Relaxed structures from a DFT study of Ti on Si's site next to interstitial H in Si3N4 (P63/m)

They can include metastable forms, forms that only their symmetry keeps from distorting, and reference structures, such as a clean host or a free molecule. Many lattices were held, and may come from another functional. Learned potentials proposed many of the starting structures, and made any amorphous part.

A supercell with the defect (1 H, 48 N, 35 Si and 1 Ti atoms, charge +1), relaxed in r2SCAN:
85
Lattice="3.8027 -6.5865 -5.8122 3.8027 6.5865 -5.8122 7.6055 0 5.8122" pbc="T T T"
N 6.219 -1.973 -9.435
N 6.596 2.179 -9.438
N 10.008 -0.126 -9.311
Si 5.386 -1.523 -7.985
Si 7.391 2.687 -7.983
Si 10.011 -1.148 -7.936
Si 7.818 -2.647 -6.524
N 6.224 -1.973 -6.531
N 10.019 -0.213 -6.505
Si 5.177 1.143 -6.541
Si 9.838 1.506 -6.539
N 6.587 2.169 -6.535
N 5.184 -4.629 -5.088
Si 3.593 -3.916 -5.086
N 3.803 -2.2 -5.073
N 8.623 -2.152 -5.076
N 11.41 -2.201 -5.099
Si 5.39 -1.519 -5.082
Si 13.001 -1.524 -5.08
Si 10.036 -1.157 -5.06
N 5.213 0.205 -5.084
N 12.834 0.201 -5.084
N 9.003 1.905 -5.082
Si 7.421 2.544 -5.089
N 4.747 4.373 -5.086
Ti 6.178 5.556 -5.122
N 7.716 4.296 -4.944
H 7.638 4.352 -3.877
Si 6.019 -4.999 -3.601
N 7.614 -4.365 -3.635
N 10.386 -4.416 -3.642
Si 7.819 -2.652 -3.63
N 6.222 -1.972 -3.627
N 10.021 -0.213 -3.617
Si 5.173 1.146 -3.631
Si 12.805 1.147 -3.63
Si 9.841 1.499 -3.624
N 3.798 2.184 -3.62
N 6.593 2.154 -3.629
N 11.421 2.187 -3.637
Si 3.983 3.897 -3.61
N 5.182 -4.568 -2.151
Si 11.185 -3.899 -2.19
N 8.629 -2.174 -2.181
N 11.4 -2.191 -2.173
Si 5.394 -1.512 -2.178
Si 10.029 -1.156 -2.175
Si 2.409 -1.143 -2.244
N 5.209 0.208 -2.176
N 12.827 0.201 -2.178
N 8.989 1.967 -2.186
Si 7.402 2.637 -2.168
N 4.819 4.416 -2.173
N 7.61 4.384 -2.234
Si 9.224 5.085 -2.171
N 3.793 -2.178 -2.118
N 2.39 -0.095 -0.896
Si 2.213 1.609 -0.772
Si 8.999 -5.436 -0.721
N 7.616 -4.4 -0.732
N 10.397 -4.413 -0.73
Si 7.836 -2.691 -0.736
N 6.253 -1.966 -0.737
N 9.997 -0.208 -0.734
Si 5.17 1.167 -0.734
Si 9.815 1.509 -0.73
N 3.814 2.229 -0.722
N 6.587 2.168 -0.723
N 11.405 2.179 -0.742
Si 11.596 3.888 -0.748
N 10.025 4.61 -0.73
N 8.632 -2.192 0.716
Si 5.504 -1.494 0.718
Si 10.026 -1.162 0.701
N 5.163 0.2 0.722
N 8.981 1.976 0.712
Si 7.398 2.672 0.726
N 9.984 -0.204 2.13
Si 7.841 -2.691 2.174
N 6.27 -1.947 2.189
Si 5.175 1.167 2.184
Si 9.807 1.521 2.163
N 8.634 -2.19 3.629
N 5.212 0.209 3.631
N 8.977 2.031 3.597

A supercell with the defect (1 H, 48 N, 35 Si and 1 Ti atoms, charge +1), relaxed in HSE06:
85
Lattice="3.8027 -6.5865 -5.8122 3.8027 6.5865 -5.8122 7.6055 0 5.8122" pbc="T T T"
N 6.218 -1.974 -9.436
N 6.595 2.18 -9.439
N 10.002 -0.128 -9.318
Si 5.386 -1.524 -7.986
Si 7.389 2.689 -7.985
Si 10.011 -1.147 -7.938
Si 7.82 -2.649 -6.524
N 6.225 -1.975 -6.533
N 10.018 -0.212 -6.507
Si 5.176 1.143 -6.541
Si 9.838 1.508 -6.539
N 6.587 2.17 -6.536
N 5.184 -4.626 -5.087
Si 3.592 -3.915 -5.087
N 3.803 -2.199 -5.073
N 8.624 -2.154 -5.076
N 11.41 -2.2 -5.101
Si 5.391 -1.521 -5.083
Si 13.001 -1.525 -5.081
Si 10.037 -1.156 -5.062
N 5.214 0.204 -5.084
N 12.834 0.201 -5.083
N 9.003 1.908 -5.082
Si 7.421 2.545 -5.09
N 4.747 4.378 -5.086
Ti 6.173 5.553 -5.119
N 7.713 4.298 -4.943
H 7.642 4.349 -3.879
Si 6.018 -4.997 -3.601
N 7.614 -4.367 -3.634
N 10.385 -4.415 -3.643
Si 7.821 -2.654 -3.63
N 6.223 -1.974 -3.628
N 10.019 -0.213 -3.619
Si 5.173 1.145 -3.63
Si 12.804 1.146 -3.629
Si 9.841 1.501 -3.624
N 3.799 2.184 -3.619
N 6.593 2.156 -3.63
N 11.421 2.187 -3.636
Si 3.983 3.897 -3.61
N 5.181 -4.568 -2.15
Si 11.184 -3.898 -2.19
N 8.631 -2.174 -2.18
N 11.4 -2.19 -2.174
Si 5.395 -1.514 -2.179
Si 10.029 -1.155 -2.176
Si 2.411 -1.141 -2.243
N 5.21 0.207 -2.175
N 12.827 0.201 -2.177
N 8.988 1.968 -2.185
Si 7.4 2.639 -2.169
N 4.819 4.415 -2.173
N 7.609 4.385 -2.238
Si 9.223 5.083 -2.173
N 3.793 -2.178 -2.117
N 2.39 -0.1 -0.887
Si 2.213 1.609 -0.77
Si 8.999 -5.436 -0.721
N 7.617 -4.4 -0.732
N 10.396 -4.413 -0.731
Si 7.838 -2.691 -0.735
N 6.253 -1.969 -0.738
N 9.998 -0.207 -0.735
Si 5.171 1.166 -0.733
Si 9.815 1.511 -0.729
N 3.814 2.227 -0.721
N 6.587 2.169 -0.725
N 11.405 2.179 -0.741
Si 11.596 3.888 -0.748
N 10.024 4.609 -0.731
N 8.632 -2.19 0.718
Si 5.504 -1.496 0.717
Si 10.028 -1.16 0.702
N 5.17 0.199 0.724
N 8.981 1.976 0.713
Si 7.397 2.673 0.725
N 9.987 -0.203 2.132
Si 7.842 -2.691 2.175
N 6.269 -1.95 2.188
Si 5.176 1.166 2.184
Si 9.807 1.523 2.164
N 8.634 -2.188 3.631
N 5.212 0.209 3.631
N 8.976 2.03 3.599

A supercell with the defect (1 H, 48 N, 35 Si and 1 Ti atoms, charge +1), relaxed in PBEsol:
85
Lattice="3.8027 -6.5865 -5.8122 3.8027 6.5865 -5.8122 7.6055 0 5.8122" pbc="T T T"
N 6.232 -1.983 -9.437
N 6.58 2.178 -9.438
N 10.014 -0.117 -9.316
Si 5.393 -1.54 -7.987
Si 7.372 2.691 -7.984
Si 10.022 -1.135 -7.938
Si 7.835 -2.65 -6.525
N 6.232 -1.989 -6.532
N 10.026 -0.2 -6.505
Si 5.168 1.13 -6.542
Si 9.829 1.522 -6.54
N 6.571 2.169 -6.535
N 5.171 -4.62 -5.089
Si 3.575 -3.915 -5.087
N 3.802 -2.2 -5.071
N 11.411 -2.201 -5.104
N 8.637 -2.149 -5.076
Si 5.396 -1.535 -5.083
Si 13.009 -1.539 -5.08
Si 10.047 -1.144 -5.06
N 5.211 0.19 -5.085
N 12.829 0.187 -5.084
N 8.991 1.916 -5.083
Si 7.403 2.553 -5.088
N 4.777 4.384 -5.087
Ti 6.203 5.572 -5.125
N 7.708 4.297 -4.93
H 7.633 4.352 -3.833
Si 6.01 -4.985 -3.604
N 7.613 -4.367 -3.637
N 10.371 -4.423 -3.643
Si 7.834 -2.656 -3.631
N 6.229 -1.987 -3.628
N 10.026 -0.199 -3.617
Si 5.164 1.133 -3.632
Si 12.794 1.134 -3.63
Si 9.834 1.516 -3.625
N 3.801 2.186 -3.621
N 6.578 2.153 -3.627
N 11.42 2.188 -3.638
Si 4.007 3.898 -3.613
N 5.169 -4.559 -2.152
Si 11.166 -3.897 -2.191
N 8.642 -2.17 -2.182
N 11.4 -2.191 -2.175
Si 5.399 -1.53 -2.179
Si 2.42 -1.128 -2.245
Si 10.038 -1.142 -2.176
N 5.205 0.193 -2.177
N 12.824 0.186 -2.178
N 8.981 1.979 -2.186
Si 7.385 2.636 -2.167
N 4.835 4.419 -2.172
N 7.611 4.383 -2.243
Si 9.234 5.069 -2.17
N 3.792 -2.178 -2.113
N 2.395 -0.08 -0.896
Si 2.205 1.627 -0.771
Si 8.987 -5.449 -0.722
N 7.615 -4.4 -0.734
N 10.381 -4.416 -0.731
Si 7.85 -2.693 -0.736
N 6.258 -1.981 -0.737
N 10.003 -0.193 -0.736
Si 5.158 1.152 -0.734
Si 9.811 1.528 -0.73
N 3.814 2.229 -0.721
N 6.572 2.163 -0.722
N 11.408 2.181 -0.742
Si 11.621 3.889 -0.747
N 10.039 4.6 -0.727
N 8.645 -2.188 0.715
Si 5.5 -1.513 0.719
Si 10.035 -1.148 0.7
N 5.149 0.183 0.721
N 8.974 1.989 0.711
Si 7.383 2.673 0.726
N 9.99 -0.188 2.128
Si 7.857 -2.692 2.173
N 6.278 -1.957 2.189
Si 5.163 1.152 2.182
Si 9.803 1.539 2.163
N 8.649 -2.186 3.627
N 5.205 0.195 3.631
N 8.967 2.046 3.595

A supercell with the defect (1 H, 48 N, 35 Si and 1 Ti atoms, charge +1), relaxed in RPBE:
85
Lattice="3.8027 -6.5865 -5.8122 3.8027 6.5865 -5.8122 7.6055 0 5.8122" pbc="T T T"
N 6.232 -1.979 -9.436
N 6.585 2.175 -9.438
N 10.006 -0.115 -9.31
Si 5.393 -1.537 -7.987
Si 7.374 2.691 -7.983
Si 10.02 -1.137 -7.935
Si 7.833 -2.647 -6.525
N 6.232 -1.984 -6.532
N 10.021 -0.201 -6.503
Si 5.17 1.13 -6.542
Si 9.83 1.519 -6.539
N 6.574 2.166 -6.536
N 5.171 -4.627 -5.088
Si 3.578 -3.917 -5.086
N 3.803 -2.201 -5.071
N 11.411 -2.202 -5.101
N 8.632 -2.145 -5.076
Si 5.396 -1.532 -5.082
Si 13.009 -1.537 -5.08
Si 10.045 -1.145 -5.059
N 5.215 0.192 -5.085
N 12.835 0.189 -5.084
N 8.992 1.909 -5.082
Si 7.406 2.546 -5.089
N 4.769 4.381 -5.087
Ti 6.194 5.575 -5.125
N 7.714 4.294 -4.938
H 7.638 4.348 -3.863
Si 6.01 -4.985 -3.601
N 7.613 -4.365 -3.636
N 10.376 -4.426 -3.643
Si 7.832 -2.653 -3.631
N 6.229 -1.982 -3.628
N 10.023 -0.201 -3.616
Si 5.166 1.134 -3.631
Si 12.797 1.135 -3.63
Si 9.834 1.512 -3.624
N 3.8 2.184 -3.62
N 6.581 2.15 -3.627
N 11.421 2.187 -3.638
Si 4.002 3.898 -3.612
N 5.17 -4.558 -2.15
Si 11.168 -3.898 -2.191
N 8.639 -2.168 -2.182
N 11.399 -2.191 -2.174
Si 5.399 -1.526 -2.178
Si 2.416 -1.129 -2.247
Si 10.035 -1.144 -2.175
N 5.209 0.195 -2.176
N 12.829 0.188 -2.178
N 8.98 1.975 -2.186
Si 7.387 2.637 -2.166
N 4.831 4.421 -2.173
N 7.611 4.383 -2.232
Si 9.232 5.072 -2.17
N 3.791 -2.176 -2.11
N 2.386 -0.079 -0.901
Si 2.205 1.627 -0.773
Si 8.99 -5.448 -0.722
N 7.615 -4.4 -0.733
N 10.386 -4.42 -0.731
Si 7.849 -2.692 -0.737
N 6.262 -1.973 -0.738
N 9.997 -0.196 -0.735
Si 5.161 1.154 -0.734
Si 9.81 1.524 -0.73
N 3.815 2.23 -0.72
N 6.577 2.159 -0.721
N 11.407 2.179 -0.742
Si 11.616 3.888 -0.747
N 10.039 4.604 -0.728
N 8.642 -2.187 0.715
Si 5.507 -1.508 0.718
Si 10.033 -1.151 0.699
N 5.15 0.185 0.722
N 8.973 1.985 0.711
Si 7.385 2.672 0.726
N 9.983 -0.191 2.127
Si 7.855 -2.692 2.174
N 6.281 -1.95 2.19
Si 5.165 1.154 2.183
Si 9.802 1.536 2.162
N 8.646 -2.186 3.628
N 5.209 0.197 3.631
N 8.968 2.044 3.594
